Relaxed structures from a DFT study of a vacancy of N at the 180° domain wall on (21-30) in wurtzite AlN

They can include metastable forms and reference structures, such as a clean host or a free molecule. Learned potentials proposed many of the starting structures, and made any amorphous part.

The defect with the wall at one place (Al108N107, charge +1), relaxed in r2SCAN+rVV10:
215
Lattice="9.8285 0 0 0 8.3758 0 -0.0001 2.9919 28.0527" pbc="T T T"
N 2.59 0.242 0.376
N 7.504 0.243 0.376
Al 4.515 0.256 0.391
Al 9.429 0.255 0.391
N 0.133 2.026 0.724
Al 2.058 2.011 0.733
N 5.046 2.026 0.723
Al 6.971 2.012 0.733
N 2.587 5.635 1.417
Al 4.516 5.639 1.433
N 7.501 5.635 1.417
Al 9.43 5.639 1.433
N 0.146 7.424 1.745
Al 2.041 7.417 1.742
N 5.06 7.424 1.745
Al 6.955 7.417 1.742
N 2.601 2.639 2.436
Al 4.499 2.639 2.437
N 7.516 2.639 2.436
Al 9.413 2.639 2.437
N 0.145 4.428 2.782
Al 2.043 4.432 2.779
N 5.059 4.428 2.782
Al 6.957 4.432 2.779
N 2.599 8.022 3.469
Al 4.5 8.025 3.478
N 7.513 8.022 3.469
Al 9.414 8.025 3.478
N 0.142 1.442 3.817
Al 2.044 1.439 3.82
N 5.056 1.442 3.817
Al 6.959 1.439 3.82
N 2.599 5.028 4.507
Al 4.501 5.029 4.512
N 7.513 5.028 4.507
Al 9.415 5.029 4.512
N 0.142 6.824 4.852
Al 2.046 6.823 4.851
N 5.056 6.824 4.852
Al 6.96 6.823 4.851
N 2.599 2.038 5.546
Al 4.503 2.039 5.547
N 7.513 2.038 5.546
Al 9.417 2.039 5.547
N 0.142 3.834 5.891
Al 2.044 3.833 5.886
N 5.056 3.834 5.891
Al 6.958 3.833 5.886
N 2.599 7.42 6.58
Al 4.501 7.423 6.578
N 7.513 7.42 6.58
Al 9.416 7.423 6.578
N 0.141 0.84 6.928
Al 2.043 0.837 6.92
N 5.056 0.84 6.928
Al 6.957 0.837 6.92
N 2.602 4.434 7.616
Al 4.5 4.43 7.619
N 7.516 4.434 7.616
Al 9.414 4.43 7.619
N 0.144 6.223 7.961
Al 2.042 6.223 7.961
N 5.058 6.223 7.962
Al 6.956 6.223 7.961
N 2.603 1.438 8.652
Al 4.498 1.445 8.656
N 7.517 1.438 8.652
Al 9.412 1.445 8.655
N 0.13 3.227 8.98
Al 2.059 3.224 8.966
N 5.044 3.227 8.98
Al 6.973 3.224 8.965
N 2.589 6.836 9.674
N 7.504 6.836 9.674
Al 4.514 6.851 9.665
Al 9.428 6.85 9.664
N 0.133 8.619 10.021
Al 2.058 8.606 10.007
N 5.047 8.619 10.022
Al 6.971 8.607 10.007
Al 0.233 3.845 10.776
N 2.157 3.833 10.78
Al 5.147 3.846 10.777
N 7.071 3.833 10.78
Al 2.691 5.602 11.119
N 4.615 5.616 11.127
Al 7.604 5.602 11.119
N 9.529 5.615 11.126
Al 0.232 9.229 11.817
N 2.16 9.224 11.822
Al 5.146 9.229 11.82
N 7.074 9.225 11.821
Al 2.708 2.631 12.128
N 4.602 2.639 12.149
Al 7.622 2.631 12.128
N 9.516 2.638 12.148
Al 0.251 6.228 12.821
N 2.147 6.23 12.839
Al 5.165 6.229 12.823
N 7.062 6.23 12.838
Al 2.708 8.022 13.166
N 4.605 8.019 13.187
Al 7.619 8.022 13.165
N 9.518 8.018 13.184
Al 0.25 3.24 13.862
N 2.151 3.236 13.873
Al 5.164 3.239 13.865
N 7.066 3.236 13.873
Al 2.707 5.029 14.205
N 4.609 5.033 14.221
Al 7.619 5.029 14.205
N 9.522 5.033 14.22
Al 0.252 8.624 14.888
N 2.151 8.618 14.914
Al 5.164 8.621 14.9
N 7.066 8.618 14.912
Al 2.708 2.04 15.241
Al 7.617 2.039 15.24
N 4.61 2.039 15.255
N 9.523 2.038 15.254
Al 0.254 5.627 15.927
N 2.153 5.629 15.946
Al 5.163 5.628 15.934
N 7.066 5.629 15.946
Al 2.711 7.42 16.275
N 4.612 7.425 16.297
Al 7.615 7.42 16.272
N 9.52 7.42 16.289
Al 0.254 2.637 16.96
N 2.152 2.638 16.985
Al 5.163 2.635 16.972
N 7.068 2.637 16.983
Al 2.712 4.434 17.313
N 4.612 4.433 17.332
Al 7.614 4.431 17.309
N 9.52 4.434 17.323
N 2.137 8.018 18.025
Al 5.164 8.022 18.011
N 7.087 8.02 18.021
Al 0.258 8.072 17.952
Al 2.713 9.825 18.363
N 4.613 9.812 18.362
Al 7.615 9.828 18.362
N 9.522 9.821 18.365
Al 0.257 4.958 19.037
N 2.137 5.041 19.055
Al 5.164 5.027 19.05
N 7.086 5.035 19.053
Al 2.711 6.827 19.399
N 4.617 6.825 19.398
Al 7.563 6.826 19.398
Al 0.258 10.41 20.093
N 2.154 10.419 20.088
Al 5.164 10.414 20.09
N 7.068 10.417 20.088
Al 2.712 3.835 20.445
N 4.613 3.836 20.429
Al 7.616 3.832 20.446
N 9.521 3.833 20.436
N 2.138 7.422 21.116
Al 5.164 7.424 21.131
N 7.086 7.422 21.119
Al 0.26 7.45 21.209
Al 2.713 9.227 21.477
N 4.613 9.215 21.468
Al 7.614 9.229 21.478
N 9.52 9.223 21.468
Al 0.255 4.427 22.174
N 2.154 4.432 22.159
Al 5.163 4.43 22.168
N 7.067 4.432 22.159
Al 2.712 6.22 22.519
N 4.612 6.229 22.5
Al 7.615 6.219 22.522
N 9.52 6.222 22.506
Al 0.251 9.823 23.221
N 2.152 9.815 23.193
Al 5.163 9.816 23.21
N 7.067 9.815 23.195
N 4.61 3.236 23.538
N 9.522 3.238 23.54
Al 2.71 3.235 23.551
Al 7.619 3.235 23.552
N 2.151 6.822 24.228
Al 5.163 6.826 24.244
N 7.066 6.822 24.23
Al 0.252 6.826 24.257
Al 2.709 8.616 24.586
N 4.61 8.618 24.577
Al 7.62 8.616 24.586
N 9.523 8.618 24.577
Al 0.25 3.832 25.286
N 2.148 3.835 25.265
Al 5.164 3.832 25.283
N 7.062 3.836 25.265
Al 2.709 5.624 25.628
N 4.606 5.625 25.61
Al 7.62 5.625 25.629
N 9.518 5.624 25.613
Al 0.251 9.224 26.325
N 2.146 9.216 26.301
Al 5.166 9.223 26.322
N 7.06 9.216 26.301
Al 2.69 11.002 26.631
N 4.618 11.005 26.629
Al 7.603 11.002 26.632
N 9.532 11.005 26.629
N 2.158 6.238 27.323
N 7.072 6.239 27.324
Al 0.233 6.252 27.334
Al 5.148 6.252 27.331
Al 2.691 8.009 27.673
N 4.615 8.021 27.67
Al 7.604 8.009 27.674
N 9.529 8.021 27.671

The defect with the wall at one place (Al108N107, charge +1), relaxed in r2SCAN+rVV10:
215
Lattice="9.8285 0 0 0 8.3758 0 -0.0001 2.9919 28.0527" pbc="T T T"
N 2.598 0.243 0.381
N 7.512 0.243 0.382
Al 4.522 0.256 0.379
Al 9.436 0.255 0.378
N 0.14 2.026 0.728
Al 2.065 2.012 0.72
N 5.054 2.026 0.728
Al 6.978 2.012 0.721
N 2.595 5.635 1.423
Al 4.523 5.639 1.421
N 7.509 5.635 1.423
Al 9.437 5.639 1.419
N 0.153 7.424 1.75
Al 2.047 7.417 1.73
Al 6.961 7.417 1.73
N 5.066 7.425 1.75
N 2.607 2.64 2.44
Al 4.504 2.639 2.425
N 7.521 2.64 2.441
Al 9.418 2.638 2.422
N 0.151 4.428 2.786
Al 2.05 4.432 2.767
N 5.064 4.429 2.788
Al 6.961 4.432 2.768
N 2.603 8.022 3.474
Al 4.505 8.025 3.466
N 7.518 8.022 3.475
Al 9.419 8.026 3.463
N 0.147 1.442 3.822
Al 2.05 1.439 3.807
N 5.06 1.443 3.822
Al 6.962 1.439 3.807
N 2.603 5.028 4.514
Al 4.506 5.031 4.502
N 7.518 5.028 4.515
Al 9.417 5.035 4.49
Al 2.052 6.825 4.842
Al 6.961 6.826 4.842
N 0.147 6.824 4.856
N 5.059 6.825 4.857
N 2.603 2.039 5.548
Al 4.506 2.038 5.536
N 7.516 2.039 5.548
Al 9.415 2.037 5.529
N 0.149 3.83 5.891
Al 2.054 3.83 5.874
N 5.057 3.835 5.899
Al 6.958 3.83 5.877
N 2.601 7.423 6.585
Al 4.506 7.421 6.573
N 7.517 7.424 6.586
Al 9.415 7.423 6.562
N 0.149 0.844 6.926
Al 2.055 0.841 6.911
N 5.057 0.843 6.934
Al 6.957 0.844 6.914
N 2.583 4.43 7.623
Al 4.506 4.433 7.613
N 7.532 4.428 7.627
Al 9.41 4.482 7.554
N 0.148 6.231 7.967
Al 2.054 6.238 7.963
N 5.056 6.222 7.964
Al 6.956 6.235 7.964
Al 9.412 1.368 8.639
N 2.583 1.445 8.655
Al 4.506 1.437 8.652
N 7.532 1.45 8.656
Al 2.108 3.236 9
N 5.052 3.235 9
Al 6.958 3.237 9.001
N 2.601 6.827 9.69
Al 4.505 6.824 9.691
N 7.515 6.829 9.69
Al 9.412 6.82 9.694
N 0.148 8.618 10.038
Al 2.053 8.617 10.048
N 5.056 8.622 10.031
Al 6.957 8.621 10.046
N 2.583 3.832 10.721
Al 4.506 3.834 10.734
N 7.531 3.832 10.717
Al 9.409 3.859 10.809
N 0.149 5.632 11.07
Al 2.054 5.639 11.08
N 5.056 5.625 11.069
Al 6.957 5.638 11.079
N 2.602 9.218 11.761
Al 4.506 9.216 11.771
N 7.515 9.218 11.761
Al 9.414 9.213 11.776
N 0.149 2.632 12.108
Al 2.054 2.629 12.124
N 5.057 2.639 12.102
Al 6.957 2.63 12.121
N 2.602 6.226 12.797
Al 4.506 6.226 12.812
N 7.517 6.225 12.795
Al 9.418 6.233 12.823
N 0.147 8.024 13.142
N 5.059 8.022 13.14
Al 2.05 8.021 13.154
Al 6.959 8.021 13.153
N 2.603 3.232 13.832
Al 4.506 3.236 13.845
N 7.518 3.232 13.83
Al 9.417 3.236 13.858
N 0.146 5.028 14.179
Al 2.049 5.026 14.188
N 5.059 5.028 14.179
Al 6.959 5.026 14.188
N 2.607 8.622 14.867
Al 4.505 8.618 14.885
N 7.521 8.621 14.867
Al 9.419 8.618 14.888
N 0.15 2.034 15.215
Al 2.049 2.035 15.231
N 5.063 2.035 15.212
Al 6.96 2.034 15.23
N 2.608 5.626 15.903
Al 4.503 5.633 15.924
N 7.523 5.626 15.903
Al 9.417 5.634 15.927
N 0.137 7.415 16.231
Al 2.066 7.412 16.234
N 5.051 7.416 16.231
Al 6.978 7.412 16.233
N 2.597 2.649 16.926
N 7.511 2.648 16.925
Al 4.521 2.662 16.933
Al 9.435 2.662 16.936
N 0.14 4.431 17.273
Al 2.064 4.419 17.276
N 5.054 4.432 17.272
Al 6.978 4.419 17.275
Al 0.24 8.033 18.046
N 2.165 8.021 18.031
Al 5.154 8.034 18.046
N 7.079 8.02 18.03
Al 2.698 9.79 18.388
N 4.623 9.804 18.378
Al 7.611 9.789 18.388
N 9.536 9.804 18.379
Al 0.239 5.041 19.088
N 2.167 5.037 19.072
Al 5.153 5.041 19.087
N 7.082 5.037 19.072
Al 2.714 6.819 19.397
N 4.609 6.826 19.4
Al 7.628 6.819 19.397
N 9.523 6.826 19.4
Al 0.256 10.417 20.092
N 2.153 10.417 20.09
Al 5.17 10.417 20.091
N 7.068 10.417 20.09
Al 2.712 3.834 20.434
N 4.61 3.831 20.436
Al 7.626 3.834 20.434
N 9.524 3.831 20.437
Al 0.255 7.427 21.133
N 2.156 7.424 21.124
Al 5.169 7.427 21.133
N 7.07 7.424 21.124
Al 2.71 9.217 21.475
N 4.613 9.22 21.472
Al 7.625 9.217 21.475
N 9.527 9.22 21.472
Al 0.254 4.431 22.167
N 2.155 4.43 22.161
Al 5.168 4.431 22.167
N 7.07 4.43 22.161
Al 2.709 6.225 22.506
N 4.613 6.226 22.506
Al 7.623 6.225 22.506
N 9.527 6.226 22.506
Al 0.252 9.817 23.201
N 2.156 9.816 23.2
Al 5.166 9.817 23.201
N 7.07 9.816 23.2
Al 2.711 3.236 23.54
N 4.613 3.236 23.545
Al 7.625 3.236 23.54
N 9.527 3.236 23.545
Al 0.253 6.825 24.232
N 2.156 6.822 24.234
Al 5.168 6.825 24.232
N 7.07 6.822 24.234
Al 2.712 8.615 24.575
N 4.614 8.618 24.583
Al 7.626 8.615 24.575
N 9.528 8.618 24.583
Al 0.255 3.832 25.273
N 2.153 3.836 25.27
Al 5.169 3.832 25.273
N 7.067 3.836 25.27
Al 2.713 5.625 25.616
N 4.611 5.625 25.616
Al 7.627 5.625 25.616
N 9.525 5.625 25.616
Al 0.257 9.223 26.31
N 2.152 9.216 26.307
Al 5.171 9.223 26.31
N 7.066 9.216 26.307
Al 2.696 11.002 26.62
N 4.625 11.005 26.635
Al 7.61 11.001 26.62
N 9.539 11.005 26.634
N 2.165 6.238 27.328
N 7.079 6.238 27.328
Al 0.241 6.252 27.319
Al 5.154 6.252 27.319
Al 2.698 8.009 27.661
N 4.622 8.021 27.676
Al 7.611 8.008 27.661
N 9.536 8.021 27.675

The defect with the wall at one place (Al108N107, charge +1), relaxed in r2SCAN+rVV10:
215
Lattice="9.8285 0 0 0 8.3758 0 -0.0001 2.9919 28.0527" pbc="T T T"
N 2.591 0.243 0.378
N 7.505 0.243 0.378
Al 4.515 0.256 0.384
Al 9.429 0.256 0.384
N 0.133 2.026 0.725
Al 2.058 2.012 0.727
N 5.047 2.026 0.725
Al 6.972 2.012 0.727
N 2.588 5.635 1.419
Al 4.516 5.639 1.426
N 7.502 5.635 1.419
Al 9.431 5.639 1.426
N 0.147 7.425 1.747
Al 2.041 7.418 1.735
N 5.061 7.425 1.747
Al 6.955 7.418 1.735
N 2.602 2.64 2.437
Al 4.499 2.639 2.43
N 7.516 2.64 2.437
Al 9.414 2.639 2.429
N 0.145 4.429 2.783
Al 2.043 4.433 2.772
N 5.059 4.429 2.783
Al 6.958 4.433 2.772
N 2.599 8.023 3.471
Al 4.5 8.025 3.47
N 7.513 8.023 3.471
Al 9.415 8.025 3.47
N 0.142 1.443 3.819
Al 2.045 1.44 3.813
N 5.056 1.443 3.819
Al 6.959 1.44 3.813
N 2.599 5.029 4.508
Al 4.501 5.029 4.505
N 7.514 5.029 4.508
Al 9.415 5.029 4.504
Al 2.046 6.824 4.844
Al 6.96 6.824 4.843
N 0.142 6.824 4.852
N 5.056 6.824 4.853
N 2.599 2.039 5.547
Al 4.503 2.039 5.539
N 7.513 2.039 5.547
Al 9.417 2.039 5.539
N 0.142 3.834 5.892
Al 2.044 3.834 5.878
N 5.056 3.835 5.892
Al 6.958 3.834 5.878
N 2.598 7.42 6.582
Al 4.501 7.424 6.57
N 7.513 7.42 6.581
Al 9.416 7.424 6.568
N 0.141 0.84 6.929
Al 2.043 0.838 6.912
N 5.055 0.841 6.929
Al 6.957 0.838 6.912
N 2.601 4.435 7.616
Al 4.5 4.431 7.612
N 7.516 4.434 7.616
Al 9.414 4.43 7.611
N 0.144 6.223 7.962
Al 2.043 6.224 7.955
N 5.057 6.224 7.963
Al 6.954 6.224 7.952
Al 4.498 1.446 8.649
Al 9.412 1.447 8.647
N 2.603 1.438 8.653
N 7.518 1.439 8.653
N 0.131 3.228 8.981
Al 2.061 3.224 8.957
N 5.043 3.229 8.982
Al 6.97 3.224 8.957
Al 9.422 6.858 9.647
N 2.59 6.835 9.678
N 7.502 6.837 9.674
Al 4.516 6.853 9.66
N 0.134 8.62 10.022
Al 2.062 8.608 10.002
N 5.046 8.622 10.023
Al 6.969 8.61 10.002
Al 0.239 3.845 10.768
N 2.159 3.834 10.78
Al 5.148 3.845 10.774
N 7.072 3.834 10.778
Al 2.7 5.599 11.113
N 4.621 5.618 11.131
Al 7.599 5.601 11.109
N 9.525 5.613 11.123
Al 0.236 9.231 11.808
N 2.159 9.227 11.823
Al 5.147 9.228 11.819
N 7.078 9.226 11.82
Al 2.713 2.634 12.125
Al 7.617 2.633 12.121
N 9.514 2.643 12.145
N 4.606 2.64 12.152
N 2.136 6.228 12.843
Al 5.167 6.231 12.827
N 7.083 6.229 12.841
Al 0.265 6.287 12.759
Al 2.714 8.034 13.178
N 4.61 8.016 13.183
Al 7.615 8.035 13.177
N 9.518 8.025 13.186
Al 0.257 3.171 13.861
N 2.137 3.249 13.873
Al 5.165 3.237 13.872
N 7.086 3.242 13.871
Al 2.711 5.033 14.219
N 4.616 5.034 14.217
Al 7.565 5.032 14.218
Al 0.259 8.616 14.915
N 2.155 8.624 14.907
Al 5.165 8.62 14.912
N 7.069 8.622 14.908
N 4.613 2.042 15.247
Al 2.711 2.042 15.262
Al 7.615 2.037 15.264
N 9.522 2.039 15.255
N 2.138 5.628 15.935
N 7.087 5.628 15.939
Al 5.165 5.63 15.951
Al 0.26 5.654 16.027
Al 2.713 7.434 16.296
N 4.614 7.421 16.287
Al 7.615 7.435 16.298
N 9.521 7.428 16.288
Al 0.256 2.633 16.994
N 2.154 2.638 16.979
Al 5.164 2.636 16.988
N 7.068 2.637 16.979
Al 2.712 4.426 17.339
N 4.613 4.436 17.32
Al 7.616 4.425 17.341
N 9.521 4.428 17.326
Al 0.253 8.029 18.039
N 2.152 8.021 18.012
Al 5.165 8.022 18.028
N 7.068 8.021 18.014
Al 2.71 9.816 18.374
N 4.611 9.817 18.358
Al 7.618 9.816 18.374
N 9.523 9.818 18.36
N 2.152 5.03 19.047
N 7.067 5.03 19.049
Al 0.252 5.032 19.078
Al 5.164 5.032 19.064
Al 2.709 6.825 19.409
N 4.61 6.826 19.396
Al 7.619 6.825 19.409
N 9.523 6.825 19.395
Al 0.249 10.415 20.102
N 2.151 10.414 20.087
Al 5.163 10.415 20.1
N 7.066 10.414 20.087
Al 2.707 3.832 20.444
N 4.609 3.834 20.431
Al 7.618 3.832 20.445
N 9.522 3.833 20.433
Al 0.248 7.424 21.138
N 2.151 7.423 21.122
Al 5.163 7.424 21.136
N 7.066 7.423 21.123
Al 2.706 9.217 21.48
N 4.608 9.218 21.469
Al 7.619 9.217 21.48
N 9.522 9.218 21.47
Al 0.248 4.431 22.172
N 2.15 4.431 22.158
Al 5.162 4.432 22.17
N 7.064 4.432 22.159
Al 2.705 6.225 22.514
N 4.607 6.226 22.505
Al 7.619 6.225 22.515
N 9.522 6.226 22.505
Al 0.246 9.816 23.208
N 2.15 9.816 23.197
Al 5.161 9.816 23.207
N 7.064 9.816 23.198
Al 2.706 3.235 23.546
N 4.607 3.236 23.541
Al 7.619 3.235 23.547
N 9.521 3.235 23.542
Al 0.247 6.825 24.239
N 2.15 6.822 24.232
Al 5.162 6.825 24.239
N 7.064 6.822 24.233
Al 2.706 8.615 24.581
N 4.607 8.618 24.58
Al 7.62 8.615 24.581
N 9.522 8.618 24.58
Al 0.248 3.832 25.279
N 2.147 3.836 25.267
Al 5.162 3.832 25.279
N 7.061 3.836 25.267
Al 2.707 5.625 25.622
N 4.604 5.625 25.613
Al 7.621 5.625 25.622
N 9.519 5.625 25.613
Al 0.25 9.223 26.316
N 2.145 9.216 26.304
Al 5.165 9.223 26.316
N 7.059 9.216 26.304
Al 2.689 11.002 26.625
N 4.618 11.005 26.631
Al 7.603 11.002 26.625
N 9.532 11.005 26.631
N 2.158 6.238 27.326
N 7.073 6.238 27.326
Al 0.234 6.252 27.325
Al 5.148 6.252 27.325
Al 2.691 8.009 27.667
N 4.615 8.021 27.672
Al 7.605 8.009 27.667
N 9.529 8.021 27.673

The defect with the wall at one place (Al108N107, charge +1), relaxed in r2SCAN+rVV10:
215
Lattice="9.8285 0 0 0 8.3758 0 -0.0001 2.9919 28.0527" pbc="T T T"
N 2.592 0.243 0.378
N 7.506 0.243 0.378
Al 4.516 0.256 0.385
Al 9.43 0.256 0.384
N 0.134 2.026 0.725
Al 2.059 2.012 0.726
N 5.048 2.026 0.725
Al 6.973 2.012 0.726
N 2.589 5.635 1.419
Al 4.517 5.639 1.426
N 7.503 5.635 1.419
Al 9.432 5.639 1.426
N 0.147 7.424 1.747
Al 2.042 7.417 1.735
N 5.061 7.425 1.747
Al 6.956 7.417 1.735
N 2.602 2.64 2.437
Al 4.5 2.639 2.429
N 7.517 2.64 2.436
Al 9.414 2.639 2.429
N 0.146 4.429 2.783
Al 2.044 4.433 2.773
N 5.06 4.429 2.784
Al 6.958 4.433 2.772
N 2.6 8.022 3.471
Al 4.501 8.025 3.471
N 7.514 8.022 3.47
Al 9.415 8.025 3.47
N 0.143 1.442 3.817
Al 2.045 1.439 3.812
N 5.057 1.442 3.817
Al 6.959 1.439 3.811
N 2.6 5.029 4.509
Al 4.502 5.03 4.505
N 7.514 5.029 4.508
Al 9.416 5.029 4.504
Al 2.047 6.824 4.845
Al 6.96 6.824 4.843
N 0.143 6.824 4.853
N 5.057 6.825 4.854
N 2.6 2.038 5.545
Al 4.503 2.039 5.537
N 7.514 2.038 5.544
Al 9.417 2.038 5.536
N 0.143 3.832 5.89
Al 2.046 3.832 5.881
N 5.057 3.833 5.891
Al 6.959 3.832 5.88
N 2.599 7.422 6.584
Al 4.503 7.423 6.574
N 7.514 7.422 6.581
Al 9.417 7.423 6.572
N 0.142 0.842 6.926
Al 2.044 0.841 6.913
N 5.057 0.843 6.927
Al 6.958 0.841 6.912
N 2.599 4.429 7.619
Al 4.501 4.432 7.606
N 7.513 4.429 7.617
Al 9.416 4.431 7.604
Al 2.044 6.221 7.949
Al 6.955 6.222 7.944
N 0.142 6.224 7.965
N 5.054 6.225 7.967
Al 4.5 1.439 8.646
Al 9.414 1.438 8.643
N 2.602 1.442 8.653
N 7.516 1.442 8.651
N 0.146 3.231 8.998
Al 2.044 3.231 8.99
N 5.057 3.232 9
Al 6.954 3.23 8.985
N 2.602 6.819 9.696
Al 4.498 6.83 9.687
N 7.516 6.825 9.686
Al 9.408 6.835 9.674
N 0.131 8.612 10.015
Al 2.063 8.608 9.996
N 5.041 8.613 10.018
Al 6.968 8.61 9.993
N 2.59 3.844 10.713
N 7.503 3.843 10.706
Al 4.518 3.859 10.697
Al 9.423 3.857 10.685
Al 2.057 5.609 11.039
Al 6.975 5.614 11.027
N 0.126 5.626 11.053
N 5.053 5.63 11.063
Al 0.236 9.227 11.801
N 2.155 9.218 11.82
Al 5.144 9.227 11.811
N 7.07 9.218 11.815
Al 7.596 2.612 12.145
Al 2.696 2.612 12.152
N 4.619 2.626 12.167
N 9.524 2.625 12.156
Al 0.216 6.271 12.817
N 2.127 6.229 12.87
Al 5.153 6.237 12.855
N 7.107 6.231 12.851
Al 2.708 8.021 13.175
N 4.604 8.015 13.181
Al 7.617 8.032 13.173
N 9.512 8.031 13.189
Al 0.258 3.163 13.849
Al 5.166 3.236 13.866
N 7.083 3.245 13.873
N 2.132 3.251 13.875
Al 2.709 5.036 14.213
N 4.612 5.03 14.217
Al 7.574 5.034 14.209
Al 0.259 8.622 14.914
N 2.154 8.627 14.907
Al 5.163 8.623 14.91
N 7.066 8.625 14.905
N 4.613 2.045 15.248
Al 2.712 2.042 15.265
Al 7.614 2.038 15.266
N 9.52 2.045 15.257
N 2.14 5.628 15.937
N 7.09 5.627 15.934
Al 5.167 5.629 15.95
Al 0.266 5.662 16.042
Al 2.714 7.436 16.294
N 4.615 7.421 16.285
Al 7.613 7.436 16.294
N 9.52 7.433 16.288
Al 0.256 2.636 16.994
N 2.155 2.64 16.98
Al 5.164 2.637 16.988
N 7.068 2.639 16.979
Al 2.714 4.427 17.34
N 4.615 4.437 17.319
Al 7.615 4.427 17.341
N 9.521 4.43 17.328
Al 0.253 8.032 18.041
N 2.153 8.022 18.012
Al 5.165 8.023 18.027
N 7.068 8.022 18.012
Al 2.71 9.817 18.374
N 4.611 9.818 18.358
Al 7.618 9.817 18.374
N 9.523 9.821 18.36
N 2.153 5.031 19.049
N 7.068 5.032 19.049
Al 0.253 5.033 19.08
Al 5.165 5.033 19.065
Al 2.709 6.827 19.409
N 4.61 6.827 19.396
Al 7.619 6.827 19.409
N 9.524 6.827 19.395
Al 0.25 10.416 20.103
N 2.152 10.415 20.087
Al 5.163 10.415 20.1
N 7.066 10.415 20.087
Al 2.708 3.833 20.445
N 4.609 3.835 20.431
Al 7.618 3.833 20.445
N 9.522 3.834 20.434
Al 0.249 7.425 21.138
N 2.151 7.424 21.122
Al 5.163 7.425 21.136
N 7.066 7.424 21.123
Al 2.706 9.218 21.48
N 4.608 9.219 21.469
Al 7.619 9.218 21.48
N 9.522 9.219 21.47
Al 0.248 4.432 22.173
N 2.151 4.432 22.159
Al 5.162 4.433 22.17
N 7.065 4.432 22.159
Al 2.706 6.226 22.514
N 4.608 6.227 22.505
Al 7.619 6.226 22.515
N 9.522 6.227 22.505
Al 0.247 9.817 23.208
N 2.151 9.817 23.197
Al 5.161 9.817 23.207
N 7.065 9.817 23.198
Al 2.706 3.235 23.547
N 4.608 3.237 23.541
Al 7.62 3.236 23.547
N 9.522 3.236 23.542
Al 0.248 6.826 24.239
N 2.15 6.823 24.232
Al 5.162 6.826 24.239
N 7.065 6.823 24.233
Al 2.707 8.616 24.581
N 4.608 8.619 24.58
Al 7.62 8.616 24.581
N 9.522 8.618 24.58
Al 0.249 3.833 25.279
N 2.147 3.836 25.267
Al 5.163 3.833 25.279
N 7.061 3.836 25.267
Al 2.707 5.626 25.622
N 4.605 5.625 25.613
Al 7.622 5.626 25.622
N 9.519 5.625 25.613
Al 0.251 9.223 26.317
N 2.146 9.216 26.304
Al 5.165 9.223 26.316
N 7.06 9.216 26.304
Al 2.69 11.002 26.626
N 4.618 11.006 26.631
Al 7.604 11.002 26.626
N 9.532 11.006 26.631
N 2.159 6.239 27.325
N 7.073 6.239 27.326
Al 0.234 6.253 27.325
Al 5.148 6.253 27.325
Al 2.691 8.009 27.667
N 4.615 8.022 27.672
Al 7.606 8.009 27.667
N 9.53 8.022 27.672
